Relaxed structures: R-3 CaSnO3(10-14) on Fd-3m Si(100)

2 cells of CaSnO3(10-14) on 6 of Si(100), with [1-210] along [001]; the film is strained by +0.1% and −1.3% in the plane and +0.7% along its normal. The learned potential PET-MAD placed the film on the substrate, for up to three pairs of terminations. DFT then relaxed up to 6 Å on each side of the interface, with the rest of the substrate held and the rest of the film rigid, and the same atoms of each slab alone.

The interface (28 Ca, 12 H, 84 O, 102 Si and 28 Sn atoms), relaxed in r2SCAN+rVV10:
254
Lattice="3.8403 3.8403 0 -11.5209 11.5209 0 0 0 60.48" pbc="T T F"
H -1.918 5.5 7.891
H 1.923 5.5 7.891
H -5.758 9.34 7.891
H -1.918 9.34 7.891
H -9.598 13.18 7.891
H -5.758 13.18 7.891
H -1.926 3.691 9.041
H 1.915 3.691 9.041
H -5.766 7.531 9.041
H -1.926 7.531 9.041
H -9.606 11.371 9.041
H -5.766 11.371 9.041
Si -1.92 2.223 9.265
Si 1.92 2.223 9.265
Si -5.761 6.063 9.265
Si -1.92 6.063 9.265
Si -9.601 9.904 9.265
Si -5.761 9.904 9.265
Si -0.001 1.895 10.556
Si -3.842 5.736 10.556
Si -0.001 5.736 10.556
Si -7.682 9.576 10.556
Si -3.842 9.576 10.556
Si -7.682 13.416 10.556
Si 0 3.818 11.913
Si -3.84 7.658 11.913
Si 0 7.658 11.913
Si -7.68 11.498 11.913
Si -3.84 11.498 11.913
Si -7.68 15.339 11.913
Si -1.92 3.842 13.269
Si 1.92 3.842 13.269
Si -5.761 7.683 13.269
Si -1.92 7.683 13.269
Si -9.601 11.523 13.269
Si -5.761 11.523 13.269
Si -1.92 1.92 14.623
Si 1.92 1.92 14.623
Si -5.76 5.76 14.623
Si -1.92 5.76 14.623
Si -9.601 9.601 14.623
Si -5.76 9.601 14.623
Si 0 1.92 15.981
Si -3.84 5.76 15.981
Si 0 5.76 15.981
Si -7.681 9.601 15.981
Si -3.84 9.601 15.981
Si -7.681 13.441 15.981
Si 0 0 17.339
Si -3.84 3.84 17.339
Si 0 3.84 17.339
Si -7.681 7.681 17.339
Si -3.84 7.681 17.339
Si -7.681 11.521 17.339
Si -1.92 3.84 18.697
Si 1.92 3.84 18.697
Si -5.76 7.681 18.697
Si -1.92 7.681 18.697
Si -9.601 11.521 18.697
Si -5.76 11.521 18.697
Si -1.92 1.92 20.054
Si 1.92 1.92 20.054
Si -5.76 5.76 20.054
Si -1.92 5.76 20.054
Si -9.601 9.601 20.054
Si -5.76 9.601 20.054
Si 0 1.92 21.412
Si -3.84 5.76 21.412
Si 0 5.76 21.412
Si -7.681 9.601 21.412
Si -3.84 9.601 21.412
Si -7.681 13.441 21.412
Si 0 0 22.77
Si -3.84 3.84 22.77
Si 0 3.84 22.77
Si -7.681 7.681 22.77
Si -3.84 7.681 22.77
Si -7.681 11.521 22.77
Si -1.92 3.84 24.128
Si 1.92 3.84 24.128
Si -5.76 7.681 24.128
Si -1.92 7.681 24.128
Si -9.601 11.521 24.128
Si -5.76 11.521 24.128
Si -1.92 1.92 25.485
Si 1.92 1.92 25.485
Si -5.76 5.76 25.485
Si -1.92 5.76 25.485
Si -9.601 9.601 25.485
Si -5.76 9.601 25.485
Si 0.004 1.905 26.839
Si -0.003 5.774 26.847
Si -7.668 9.649 26.815
Si -7.688 13.43 26.817
Si -3.85 5.721 26.851
Si -3.837 9.581 26.902
Si 0.092 3.848 28.166
Si 3.778 3.801 28.172
Si -7.624 7.765 28.162
Si -7.651 11.55 28.212
Si -3.873 7.581 28.258
Si -0.058 7.662 28.271
Si -1.849 3.719 29.433
Si -9.645 11.53 29.454
Si -5.673 11.666 29.52
Si -5.799 7.66 29.646
Si 1.934 3.785 29.699
Si -2.002 7.676 29.698
Si -5.143 9.729 30.732
Si 1.229 1.784 30.837
Si -1.246 1.932 30.841
Si -1.549 5.558 30.786
Si -6.28 13.568 30.818
Si -2.667 9.592 30.966
O -0.172 5.439 31.671
O -5.954 9.919 32.198
O -9.858 13.007 32.4
O -1.637 2.276 32.464
Sn -8.321 9.949 32.807
O -7.731 8.024 32.945
Sn -2.8 4.917 32.962
Ca -5.554 7.665 33.192
O -3.619 6.6 33.435
Ca -8.043 13.95 33.384
Sn 0.532 5.524 33.582
Ca -2.356 8.344 33.733
Ca 0.1 2.181 33.831
O -0.175 7.423 33.936
Sn -5.395 11.029 33.902
O 1.564 3.816 33.97
O -6.07 13.018 34.038
O -4.447 9.275 34.314
O -1.213 4.761 34.405
O -7.291 10.569 34.517
O 0.153 0.382 35.137
O -5.796 6.364 35.16
O 1.294 5.789 35.631
O -8.839 13.409 35.735
O -4.757 11.415 35.899
Sn 2.125 3.921 36.006
O -2.921 7.687 36.039
Ca -0.86 6.894 36.248
Sn -3.721 9.665 36.175
Ca -6.726 12.678 36.236
Ca -1.574 3.781 36.537
Ca -7.345 9.404 36.526
Sn -4.559 6.71 36.747
O 0.517 2.938 36.841
Sn -10.283 12.427 36.779
O -3.632 4.871 37.028
O -5.249 8.676 37.084
O -9.406 10.617 37.077
O 3.228 4.32 37.714
O -2.532 10.081 37.714
O -1.123 5.571 38.107
O -6.883 11.332 38.107
O -2.289 3.112 38.827
O -3.859 6.938 38.766
O -8.05 8.872 38.827
O -9.619 12.698 38.766
Sn -2.955 5.114 39.052
Sn -8.715 10.875 39.052
Ca -0.189 2.34 39.25
Ca -5.95 8.1 39.25
Ca -2.751 8.76 39.569
Ca -8.511 14.521 39.569
Sn 0.013 5.984 39.767
Sn -5.747 11.745 39.767
O -0.653 7.987 39.993
O -6.414 13.748 39.993
O 0.918 4.162 40.053
O -4.842 9.922 40.053
O -1.818 5.527 40.711
O -7.579 11.287 40.711
O -0.409 1.017 41.104
O -6.169 6.778 41.104
O 2.265 2.398 41.824
O 0.696 6.224 41.763
O -3.495 8.159 41.824
O -5.065 11.984 41.763
Sn 1.599 4.401 42.049
Sn -4.161 10.161 42.049
Ca -1.396 7.386 42.247
Ca -7.156 13.147 42.247
Ca -2.037 4.206 42.566
Ca -7.797 9.966 42.566
Sn 0.727 1.43 42.764
Sn -5.033 7.191 42.764
O 0.061 3.433 42.99
O -4.128 5.368 43.05
O -5.7 9.193 42.99
O -9.889 11.128 43.05
O 2.736 4.813 43.708
O -3.024 10.573 43.708
O -1.615 6.064 44.102
O -7.376 11.824 44.102
O 1.41 1.67 44.76
O -2.781 3.604 44.821
O -4.351 7.43 44.76
O -8.542 9.365 44.821
Sn -3.447 5.607 45.046
Sn -9.208 11.367 45.046
Ca -0.682 2.832 45.244
Ca -6.442 8.593 45.244
Ca 2.517 3.492 45.563
Ca -3.243 9.253 45.563
Sn -0.479 6.477 45.761
Sn -6.239 12.237 45.761
O 0.426 4.654 46.047
O -1.145 8.479 45.987
O -5.335 10.414 46.047
O -6.906 14.24 45.987
O -2.311 6.019 46.705
O -8.071 11.779 46.705
O -0.901 1.51 47.099
O -6.662 7.27 47.099
O 0.207 6.71 47.74
O -5.553 12.471 47.74
O 1.767 2.902 47.843
O -3.993 8.662 47.843
Sn 1.112 4.901 48.052
Sn -4.648 10.661 48.052
Ca -1.884 7.894 48.229
Ca -7.644 13.654 48.229
Ca -2.539 4.695 48.514
Ca -8.3 10.456 48.514
Sn 0.235 1.917 48.781
Sn -5.525 7.678 48.781
O -0.427 3.922 48.999
O -4.632 5.875 49.045
O -6.188 9.683 48.999
O -10.392 11.635 49.045
O 2.264 5.303 49.715
O -3.497 11.064 49.715
O -2.101 6.494 49.96
O -7.862 12.255 49.96
O -3.258 4.041 50.707
O -9.018 9.802 50.707
O 0.876 2.142 50.858
O -4.884 7.902 50.858
Sn -3.896 6.043 51.048
Sn -9.656 11.803 51.048
Ca -1.145 3.535 51.199
Ca -6.905 9.296 51.199
Ca 2.081 3.934 51.504
Ca -3.68 9.694 51.504
Sn -0.962 6.872 51.62
Sn -6.722 12.632 51.62
O -1.598 8.87 51.88
O -7.358 14.631 51.88
O 0.193 5.242 51.964
O -5.567 11.003 51.964
O -2.63 6.273 52.583
O -8.391 12.034 52.583

The strained slab of R-3 CaSnO3(10-14) alone (28 Ca, 84 O and 28 Sn atoms), relaxed in r2SCAN+rVV10:
140
Lattice="3.8403 3.8403 0 -11.5209 11.5209 0 0 0 33.6" pbc="T T F"
O -0.807 5.291 6.633
O -6.567 11.052 6.632
O -1.847 2.717 7.331
O -3.619 6.341 7.258
O -7.608 8.477 7.331
O -9.379 12.102 7.257
Sn -2.473 4.71 7.598
Sn -8.233 10.47 7.598
Ca 0.237 1.889 7.691
Ca -5.524 7.649 7.691
Ca -2.295 8.05 8.012
Ca -8.055 13.811 8.012
Sn 0.456 5.545 8.163
Sn -5.305 11.305 8.163
O 1.439 3.681 8.348
O -4.322 9.442 8.348
O -0.18 7.549 8.5
O -5.941 13.309 8.5
O -1.342 5.091 9.252
O -7.103 10.851 9.252
O 0.057 0.527 9.492
O -5.704 6.287 9.492
O 1.192 5.708 10.161
O -3.014 7.662 10.207
O -4.569 11.469 10.161
O -8.774 13.423 10.207
Sn 2.088 3.908 10.423
Sn -3.673 9.668 10.423
Ca -0.903 6.893 10.698
Ca -6.663 12.653 10.698
Ca -1.556 3.688 10.985
Ca -7.317 9.449 10.985
Sn -4.552 6.686 11.157
Sn -10.313 12.447 11.157
O 0.556 2.925 11.358
O -5.204 8.686 11.358
O -3.65 4.878 11.466
O -9.411 10.638 11.466
O 3.222 4.314 12.107
O -2.539 10.074 12.107
O -1.129 5.564 12.5
O -6.89 11.325 12.5
O -2.296 3.105 13.219
O -3.865 6.931 13.158
O -8.056 8.866 13.219
O -9.625 12.691 13.158
Sn -2.961 5.107 13.444
Sn -8.722 10.868 13.444
Ca -0.196 2.333 13.642
Ca -5.956 8.093 13.642
Ca -2.757 8.753 13.961
Ca -8.518 14.514 13.961
Sn 0.007 5.978 14.159
Sn -5.753 11.738 14.159
O 0.912 4.155 14.445
O -0.66 7.98 14.385
O -4.849 9.915 14.445
O -6.42 13.741 14.385
O -1.825 5.52 15.104
O -7.585 11.28 15.104
O -0.415 1.01 15.497
O -6.176 6.771 15.497
O 2.259 2.391 16.216
O 0.689 6.217 16.155
O -3.502 8.152 16.216
O -5.071 11.977 16.155
Sn 1.593 4.394 16.441
Sn -4.167 10.154 16.441
Ca -1.402 7.379 16.639
Ca -7.162 13.14 16.639
Ca -2.043 4.199 16.958
Ca -7.804 9.96 16.958
Sn 0.721 1.423 17.157
Sn -5.04 7.184 17.157
O 0.054 3.426 17.382
O -4.135 5.361 17.442
O -5.706 9.186 17.382
O -9.895 11.121 17.442
O 2.73 4.806 18.101
O -3.031 10.566 18.101
O -1.622 6.057 18.494
O -7.382 11.817 18.494
O 1.403 1.663 19.152
O -2.788 3.597 19.213
O -4.357 7.423 19.152
O -8.548 9.358 19.213
Sn -3.454 5.6 19.438
Sn -9.214 11.36 19.438
Ca -0.688 2.825 19.636
Ca -6.449 8.586 19.636
Ca 2.511 3.485 19.956
Ca -3.25 9.246 19.956
Sn -0.485 6.47 20.154
Sn -6.246 12.23 20.154
O 0.419 4.647 20.439
O -1.152 8.473 20.38
O -5.341 10.407 20.439
O -6.912 14.233 20.38
O -2.317 6.012 21.098
O -8.077 11.773 21.098
O -0.908 1.503 21.491
O -6.668 7.263 21.491
O 0.201 6.703 22.133
O -5.56 12.464 22.133
O 1.761 2.895 22.235
O -4 8.655 22.235
Sn 1.106 4.894 22.444
Sn -4.655 10.654 22.444
Ca -1.89 7.887 22.621
Ca -7.651 13.647 22.621
Ca -2.546 4.688 22.907
Ca -8.306 10.449 22.907
Sn 0.229 1.911 23.173
Sn -5.532 7.671 23.173
O -0.433 3.916 23.392
O -4.638 5.868 23.437
O -6.194 9.676 23.392
O -10.398 11.628 23.437
O 2.258 5.297 24.107
O -3.503 11.057 24.107
O -2.108 6.488 24.352
O -7.868 12.248 24.352
O -3.264 4.034 25.099
O -9.025 9.795 25.099
O 0.87 2.135 25.25
O -4.891 7.895 25.25
Sn -3.903 6.036 25.441
Sn -9.663 11.796 25.441
Ca -1.151 3.528 25.591
Ca -6.912 9.289 25.591
Ca 2.075 3.927 25.897
Ca -3.686 9.687 25.897
Sn -0.968 6.865 26.012
Sn -6.729 12.625 26.012
O -1.604 8.863 26.273
O -7.364 14.624 26.273
O 0.187 5.236 26.357
O -5.574 10.996 26.357
O -2.637 6.266 26.975
O -8.397 12.027 26.975
